Relaxed structures from a DFT study of the Ga vacancy at the As core of the 90° Shockley partial in GaAs (F-43m)

They can include metastable forms and reference structures, such as a clean host or a free molecule. Learned potentials proposed many of the starting structures, and made any amorphous part.

The defect in the dipole's cell (As288Ga287, charge -3), relaxed in r2SCAN:
575
Lattice="19.6274 -19.6999 0.0151 21.968 19.6999 -0.0305 0 0 16.0337" pbc="T T T"
Ga 22.727 -15.974 0.009
As 10.984 -10.25 0.022
Ga 29.486 -6.21 0.017
Ga 8.604 -6.116 0.016
As 8.507 -3.659 0.015
As 29.554 -3.748 0.011
Ga 3.81 -2.856 0.013
As 18.54 -0.43 0.001
Ga 1.105 0.435 0.02
As 35.449 2.834 0.002
As 21.142 2.871 -0.003
Ga 16.643 3.748 -0.001
Ga 23.47 3.708 -0.007
Ga 37.766 3.73 -0.018
As 30.601 6.107 0.032
As 16.709 6.186 0.005
As 23.58 6.165 -0.002
Ga 19.001 6.992 -0.003
Ga 25.91 6.979 0.002
Ga 32.943 6.962 -0.003
As 12.128 9.409 -0.016
As 19.02 9.441 0.002
As 25.945 9.441 -0.001
Ga 14.421 10.203 0.024
Ga 21.316 10.27 -0.007
Ga 28.274 10.264 0.011
As 21.277 12.725 -0.01
As 28.248 12.729 -0.006
Ga 16.68 13.467 -0.01
Ga 23.581 13.552 -0.013
As 23.471 16.005 -0.023
Ga 18.844 16.809 -0.021
As 3.446 -0.409 0.076
Ga 7.912 0.401 0.057
Ga 30.583 3.621 0.086
As 14.398 12.644 0.067
Ga 31.861 -3.018 0.215
Ga 13.897 0.609 0.266
As 32.424 -0.627 0.723
Ga 11.651 0.605 1.299
As 34.718 -0.612 1.742
Ga 12.198 -6.06 1.938
As 12.25 -3.574 1.85
As 28.785 -0.478 1.948
Ga 24.323 0.42 1.931
As 10.973 2.926 1.893
Ga 8.699 7.008 1.944
As 16.988 -16.806 2.009
Ga 19.298 -15.966 2.011
As 19.178 -13.522 2.003
As 26.046 -13.507 1.985
Ga 14.489 -12.738 2.008
Ga 21.493 -12.705 2.002
As 14.481 -10.259 2.005
As 21.433 -10.257 1.992
As 28.302 -10.261 1.985
Ga 23.735 -9.452 1.998
Ga 30.606 -9.514 2
Ga 9.824 -9.39 2.029
Ga 16.839 -9.448 1.986
As 30.598 -7.084 2.006
As 16.854 -6.974 2.011
As 23.758 -6.991 1.996
As 9.836 -6.897 2.016
Ga 19.204 -6.182 1.983
Ga 26.057 -6.191 1.997
As 5.025 -3.666 2.025
As 19.31 -3.708 2.012
As 26.158 -3.726 1.995
Ga 35.099 -3.031 2.007
Ga 21.644 -2.875 1.994
Ga 28.457 -2.94 2.011
Ga 14.703 -2.824 1.974
As 21.972 -0.417 1.983
Ga 17.508 0.404 2.03
Ga 39.272 0.446 1.971
As 4.24 2.872 1.996
As 17.718 2.867 2.004
As 24.634 2.871 1.987
Ga 34.16 3.583 2.006
Ga 20.019 3.698 2.003
Ga 27.005 3.67 1.997
Ga 6.494 3.756 1.959
Ga 13.214 3.815 1.968
As 27.086 6.141 2.001
As 34.107 6.08 1.994
As 13.27 6.236 2
As 20.126 6.156 2.003
Ga 29.436 6.947 2.041
Ga 15.571 6.983 2.009
Ga 22.432 6.99 2.002
As 15.578 9.42 2.024
As 22.468 9.449 2.001
As 29.463 9.434 2.015
Ga 17.865 10.243 2.007
Ga 24.784 10.277 2.001
As 17.827 12.691 2.006
As 24.759 12.737 1.995
Ga 20.111 13.531 1.995
Ga 27.081 13.574 2.001
As 20.001 15.983 1.983
Ga 22.282 16.828 1.98
As 21.957 19.281 1.984
Ga 32.88 -6.305 2.114
Ga 7.351 -2.791 2.063
As 15.218 -0.406 2.059
Ga 4.649 0.43 2.065
As 31.707 2.773 2.139
As 32.849 -3.872 2.238
As 7.033 -0.34 2.201
Ga 31.027 0.399 2.451
As 11.761 -0.364 3.631
Ga 11.207 -2.756 3.912
As 38.075 -0.422 3.914
Ga 27.64 0.401 3.903
Ga 35.691 0.424 3.881
Ga 9.86 3.798 3.923
As 9.847 6.229 3.941
As 20.444 -16.816 4.017
Ga 22.74 -15.987 4.021
As 15.687 -13.534 4.015
As 22.62 -13.544 4.014
Ga 18.023 -12.711 4.014
Ga 24.91 -12.723 4.007
As 10.989 -10.259 4.026
As 17.979 -10.256 4.013
As 24.863 -10.278 4.007
Ga 20.311 -9.456 4.011
Ga 27.153 -9.488 3.997
Ga 13.327 -9.394 4.005
As 27.15 -7.05 4.005
As 20.326 -6.993 4.01
As 13.337 -6.903 3.983
Ga 29.455 -6.342 4.011
Ga 22.639 -6.176 4.007
Ga 15.708 -6.128 4.02
Ga 8.683 -6.002 4.027
As 29.454 -3.923 4.001
As 36.232 -3.764 4.031
As 15.789 -3.655 4.03
As 22.756 -3.71 4.003
As 8.704 -3.494 4.031
Ga 3.785 -2.871 4.018
Ga 18.176 -2.868 4.017
Ga 25.065 -2.888 3.998
As 3.443 -0.42 4.018
As 25.344 -0.428 3.973
Ga 1.126 0.434 3.995
Ga 14.062 0.387 4.046
Ga 20.875 0.413 4.022
As 28.146 2.828 4.025
As 14.288 2.865 3.956
As 21.154 2.87 4.003
As 35.42 2.865 3.995
As 7.577 2.995 3.989
Ga 16.582 3.681 4.001
Ga 23.483 3.702 3.995
Ga 37.765 3.713 3.978
As 16.68 6.139 4.011
As 23.593 6.166 4
Ga 32.948 6.948 4.008
Ga 12.134 7.013 4.002
Ga 18.977 6.963 4.005
Ga 25.923 6.99 4.002
As 12.126 9.442 4.009
As 19.007 9.417 4.006
As 25.966 9.461 4.001
Ga 14.432 10.193 4.037
Ga 21.303 10.255 4.005
Ga 28.3 10.304 4.01
As 21.268 12.711 4
As 28.308 12.789 3.999
Ga 16.68 13.485 4.018
Ga 23.57 13.539 3.996
As 23.453 15.992 3.987
Ga 18.846 16.827 3.98
As 18.528 -0.415 4.074
Ga 30.568 3.614 4.133
As 30.597 6.1 4.073
As 14.417 12.623 4.078
Ga 31.661 -3.045 4.243
Ga 8.072 0.608 4.289
As 31.149 -0.639 4.769
Ga 10.312 0.593 5.327
As 28.846 -0.626 5.763
As 34.775 -0.475 5.928
Ga 39.249 0.434 5.93
As 10.942 2.918 5.906
As 16.966 -16.814 6.018
Ga 19.284 -15.977 6.024
As 19.168 -13.53 6.03
As 26.044 -13.505 6.027
Ga 14.525 -12.696 6.026
Ga 21.486 -12.713 6.028
As 21.424 -10.265 6.034
As 28.305 -10.263 6.004
As 14.5 -10.231 6.01
Ga 23.727 -9.463 6.018
Ga 30.601 -9.489 6.03
Ga 9.824 -9.394 6.03
Ga 16.853 -9.44 6.043
As 30.596 -7.057 6.04
As 16.867 -6.974 6.016
As 23.745 -7.004 6.021
As 9.836 -6.902 6.029
Ga 19.213 -6.182 6.041
Ga 26.043 -6.219 6.014
Ga 12.195 -6.062 6.012
As 26.119 -3.765 6.013
As 5 -3.696 6.015
As 19.321 -3.713 6.013
As 12.238 -3.571 6.006
Ga 28.414 -3.033 5.986
Ga 21.653 -2.881 6.016
Ga 35.071 -2.939 6.018
Ga 7.311 -2.81 6.014
As 21.988 -0.424 6.018
Ga 24.301 0.432 5.998
As 4.236 2.877 6.015
As 17.697 2.863 6.01
As 24.618 2.881 6.008
Ga 13.232 3.708 5.969
Ga 20.013 3.686 6.003
Ga 26.972 3.698 6.002
Ga 34.238 3.697 6.039
Ga 6.5 3.758 6.018
As 20.121 6.149 6.008
As 13.256 6.159 5.991
As 27.075 6.161 6.013
As 34.161 6.158 6.012
Ga 8.704 6.998 5.962
Ga 15.551 6.957 6.017
Ga 22.431 6.979 6.004
Ga 29.42 6.975 6.049
As 15.57 9.401 6.039
As 22.465 9.438 6.006
As 29.456 9.452 6.021
Ga 17.862 10.223 6.012
Ga 24.781 10.262 6.005
As 17.834 12.67 6.01
As 24.749 12.721 5.999
Ga 20.111 13.536 6.002
Ga 27.069 13.551 5.997
As 20.002 15.993 5.989
Ga 22.285 16.837 5.99
As 21.974 19.293 5.966
Ga 32.888 -6.293 6.093
Ga 14.659 -2.795 6.061
As 6.751 -0.402 6.096
Ga 4.472 0.421 6.055
Ga 17.333 0.412 6.071
As 32.862 -3.857 6.173
As 14.939 -0.339 6.196
As 31.908 2.828 6.153
Ga 32.546 0.444 6.459
As 10.202 -0.393 7.638
Ga 10.826 -2.781 7.916
As 25.502 -0.428 7.939
Ga 27.888 0.414 7.9
Ga 35.927 0.4 7.885
Ga 9.873 3.769 7.926
As 20.434 -16.813 8.033
Ga 22.727 -15.974 8.027
As 15.693 -13.52 8.034
As 22.617 -13.531 8.04
Ga 24.893 -12.672 8.014
As 10.984 -10.25 8.037
As 24.864 -10.233 8.033
Ga 13.331 -9.424 8.025
Ga 27.159 -9.448 8.007
As 27.188 -6.996 8.023
As 13.371 -6.949 7.993
Ga 15.741 -6.166 8.046
Ga 22.625 -6.185 8.046
Ga 29.485 -6.21 8.037
Ga 8.604 -6.116 8.035
As 36.224 -3.791 8.005
As 8.507 -3.66 8.034
As 15.844 -3.699 8.014
As 22.758 -3.708 8.024
As 29.554 -3.748 8.03
Ga 3.81 -2.856 8.032
Ga 18.206 -2.885 8.028
Ga 25.069 -2.877 8.015
As 18.54 -0.429 8.016
As 38.224 -0.428 7.968
Ga 1.104 0.435 8.04
Ga 20.856 0.417 8.002
As 35.449 2.834 8.022
As 7.63 2.879 8.001
As 21.142 2.872 8.011
As 28.182 2.856 7.983
As 14.362 2.997 8.007
Ga 16.643 3.748 8.016
Ga 23.47 3.708 8.01
Ga 37.766 3.73 8.01
As 30.6 6.107 8.047
As 9.838 6.203 7.963
As 16.709 6.186 8.022
As 23.58 6.165 8.014
Ga 12.133 6.976 7.993
Ga 19.001 6.992 8.014
Ga 25.91 6.979 8.018
Ga 32.943 6.962 8.018
As 12.128 9.408 8.005
As 19.02 9.441 8.019
As 25.945 9.441 8.015
Ga 14.42 10.203 8.043
Ga 21.316 10.27 8.011
Ga 28.274 10.264 8.027
As 21.277 12.725 8.007
As 28.248 12.729 8.011
Ga 16.68 13.467 8.007
Ga 23.581 13.552 8.004
As 23.471 16.006 7.995
Ga 18.844 16.81 7.997
Ga 18.028 -12.684 8.054
As 17.994 -10.234 8.056
Ga 20.371 -9.493 8.132
As 20.318 -7.004 8.054
As 3.446 -0.409 8.095
Ga 7.912 0.401 8.075
Ga 30.583 3.622 8.104
As 14.398 12.644 8.085
Ga 31.86 -3.017 8.232
Ga 13.897 0.61 8.285
As 32.423 -0.628 8.739
Ga 11.65 0.606 9.317
As 34.717 -0.612 9.759
As 12.252 -3.575 9.868
As 10.972 2.927 9.912
As 16.992 -16.801 10.031
Ga 19.296 -15.934 10.036
As 26.034 -13.5 10.009
Ga 14.482 -12.733 10.043
Ga 21.485 -12.571 10.018
As 14.483 -10.259 10.026
As 28.293 -10.259 10.01
Ga 23.608 -9.488 10.018
Ga 30.597 -9.515 10.019
Ga 9.823 -9.39 10.047
As 30.596 -7.085 10.026
As 16.88 -6.993 10.044
As 23.742 -7.009 10.047
As 9.836 -6.898 10.033
Ga 26.027 -6.198 10.022
Ga 12.199 -6.062 9.965
As 5.024 -3.665 10.043
As 19.313 -3.714 10.034
As 26.156 -3.73 10.018
Ga 35.098 -3.031 10.024
Ga 21.637 -2.87 10.029
Ga 28.451 -2.941 10.03
Ga 14.707 -2.824 10
As 28.784 -0.479 9.966
As 21.974 -0.413 10
Ga 17.509 0.405 10.048
Ga 24.322 0.423 9.951
Ga 39.273 0.452 9.989
As 4.234 2.881 10.02
As 17.719 2.868 10.02
As 24.635 2.874 10.003
Ga 34.156 3.583 10.026
Ga 20.02 3.698 10.02
Ga 27.005 3.671 10.014
Ga 6.487 3.765 9.976
Ga 13.213 3.815 9.986
As 27.086 6.142 10.017
As 34.103 6.077 10.011
As 13.268 6.236 10.018
As 20.127 6.156 10.019
Ga 8.688 7.01 9.961
Ga 15.57 6.983 10.027
Ga 22.433 6.99 10.019
As 15.577 9.42 10.042
As 22.469 9.449 10.017
As 29.462 9.434 10.031
Ga 17.864 10.243 10.024
Ga 24.785 10.277 10.018
As 17.827 12.691 10.023
As 24.76 12.737 10.012
Ga 20.111 13.531 10.013
Ga 27.081 13.575 10.018
As 20.001 15.984 10.001
Ga 22.281 16.83 9.998
As 21.957 19.283 10.003
As 19.19 -13.499 10.052
Ga 16.865 -9.488 10.142
Ga 32.877 -6.305 10.132
Ga 19.253 -6.2 10.141
Ga 7.35 -2.788 10.081
As 15.219 -0.405 10.075
Ga 4.646 0.44 10.083
Ga 29.436 6.947 10.058
As 7.03 -0.337 10.219
As 31.705 2.771 10.155
As 21.304 -10.168 10.26
As 32.848 -3.873 10.255
Ga 31.025 0.398 10.468
As 11.762 -0.364 11.649
Ga 11.208 -2.756 11.929
As 38.074 -0.42 11.931
Ga 27.639 0.405 11.92
Ga 35.69 0.424 11.897
Ga 9.855 3.802 11.94
As 20.443 -16.807 12.034
Ga 22.729 -15.945 12.038
As 15.694 -13.53 12.031
As 22.59 -13.513 12.031
Ga 24.876 -12.7 12.024
Ga 18 -12.582 12.031
As 10.984 -10.261 12.043
As 24.826 -10.262 12.024
As 18.224 -10.17 12.028
Ga 27.112 -9.491 12.014
Ga 13.323 -9.402 12.022
As 20.343 -7.256 12.026
As 27.142 -7.052 12.022
As 13.342 -6.907 12
Ga 29.444 -6.344 12.028
Ga 22.511 -6.188 12.023
Ga 15.724 -6.14 12.037
Ga 8.683 -6.002 12.044
As 29.452 -3.924 12.017
As 36.232 -3.763 12.048
As 15.794 -3.66 12.047
As 22.759 -3.716 12.019
As 8.704 -3.493 12.047
Ga 3.784 -2.866 12.035
Ga 18.184 -2.864 12.034
Ga 25.054 -2.884 12.015
As 3.441 -0.415 12.034
As 25.347 -0.425 11.99
Ga 1.126 0.447 12.012
Ga 20.875 0.416 12.039
As 28.146 2.83 12.042
As 14.289 2.866 11.973
As 21.155 2.873 12.019
As 35.418 2.863 12.012
As 7.572 3 12.006
Ga 16.582 3.68 12.018
Ga 23.484 3.703 12.012
Ga 37.76 3.725 11.995
As 16.68 6.138 12.028
As 9.84 6.233 11.957
As 23.594 6.168 12.017
Ga 32.944 6.948 12.025
Ga 12.128 7.014 12.019
Ga 18.978 6.962 12.022
Ga 25.924 6.991 12.018
As 12.122 9.442 12.026
As 19.008 9.416 12.023
As 25.968 9.462 12.018
Ga 21.304 10.255 12.021
Ga 28.302 10.304 12.027
As 21.268 12.711 12.016
As 28.308 12.789 12.016
Ga 16.68 13.486 12.035
Ga 23.571 13.54 12.013
As 23.453 15.993 12.003
Ga 18.846 16.83 11.997
As 18.529 -0.41 12.091
Ga 14.063 0.388 12.063
Ga 30.566 3.614 12.149
As 30.595 6.1 12.09
Ga 14.429 10.192 12.054
As 14.416 12.623 12.095
Ga 31.658 -3.046 12.259
Ga 8.07 0.613 12.306
As 31.149 -0.64 12.786
Ga 10.311 0.595 13.341
As 21.294 -10.179 13.801
As 28.845 -0.627 13.778
Ga 16.88 -9.479 13.921
Ga 19.263 -6.2 13.916
As 34.774 -0.477 13.945
Ga 39.251 0.44 13.946
As 10.941 2.921 13.921
As 16.969 -16.81 14.03
Ga 19.282 -15.946 14.032
As 19.18 -13.508 14.015
As 26.032 -13.498 14.038
Ga 14.519 -12.691 14.024
Ga 21.478 -12.582 14.046
As 28.295 -10.26 14.014
As 14.503 -10.23 14.022
Ga 23.599 -9.498 14.03
Ga 30.592 -9.49 14.045
Ga 9.824 -9.395 14.046
As 16.893 -6.993 14.017
As 23.728 -7.021 14.005
As 9.835 -6.903 14.045
Ga 26.014 -6.227 14.023
Ga 12.195 -6.064 14.019
As 26.117 -3.77 14.024
As 4.999 -3.695 14.031
As 19.323 -3.72 14.025
As 12.24 -3.572 14.022
Ga 28.409 -3.035 14.001
Ga 21.646 -2.877 14.014
Ga 35.071 -2.94 14.035
Ga 7.31 -2.808 14.029
As 21.989 -0.421 14.035
Ga 24.301 0.434 14.012
As 4.23 2.886 14.025
As 17.698 2.864 14.028
As 24.619 2.883 14.025
Ga 13.232 3.708 13.986
Ga 20.013 3.686 14.021
Ga 26.972 3.699 14.019
Ga 6.493 3.768 14.035
As 20.122 6.149 14.026
As 13.255 6.16 14.006
As 27.075 6.162 14.031
As 34.157 6.156 14.028
Ga 8.693 7.001 13.979
Ga 15.55 6.957 14.033
Ga 22.432 6.979 14.021
As 22.466 9.438 14.023
As 29.456 9.452 14.04
Ga 17.862 10.223 14.028
Ga 24.782 10.262 14.022
As 17.835 12.67 14.026
As 24.75 12.721 14.016
Ga 20.111 13.537 14.018
Ga 27.069 13.552 14.014
As 20.002 15.994 14.005
Ga 22.285 16.839 14.005
As 21.975 19.295 13.98
As 30.594 -7.057 14.054
Ga 32.886 -6.293 14.109
Ga 14.662 -2.795 14.068
As 6.749 -0.4 14.111
Ga 4.47 0.43 14.07
Ga 17.335 0.412 14.087
Ga 34.235 3.697 14.052
Ga 29.42 6.975 14.066
As 15.57 9.401 14.054
As 32.861 -3.858 14.189
As 14.94 -0.338 14.213
As 31.905 2.826 14.17
Ga 32.545 0.443 14.475
As 10.201 -0.392 15.652
Ga 20.37 -9.493 15.931
Ga 10.826 -2.78 15.927
Ga 27.889 0.413 15.913
Ga 35.928 0.4 15.9
Ga 9.872 3.77 15.941
As 20.434 -16.813 16.037
As 15.693 -13.52 16.037
As 22.617 -13.532 16.026
Ga 18.028 -12.684 16.019
Ga 24.893 -12.671 16.035
As 17.994 -10.234 16.01
As 24.862 -10.232 16.015
Ga 13.331 -9.424 16.02
Ga 27.159 -9.448 16.019
As 20.318 -7.005 16.008
As 27.188 -6.996 16.027
As 13.371 -6.948 16.004
Ga 15.741 -6.166 16.004
Ga 22.625 -6.185 16.009
As 36.224 -3.791 16.021
As 15.844 -3.699 16.026
As 22.758 -3.708 16.027
Ga 18.206 -2.885 16.022
Ga 25.069 -2.878 16.021
As 25.502 -0.428 15.954
As 38.225 -0.428 15.982
Ga 20.857 0.417 16.016
As 7.63 2.879 16.013
As 28.182 2.855 16
As 14.362 2.996 16.023
As 9.838 6.203 15.975
Ga 12.133 6.976 16.008
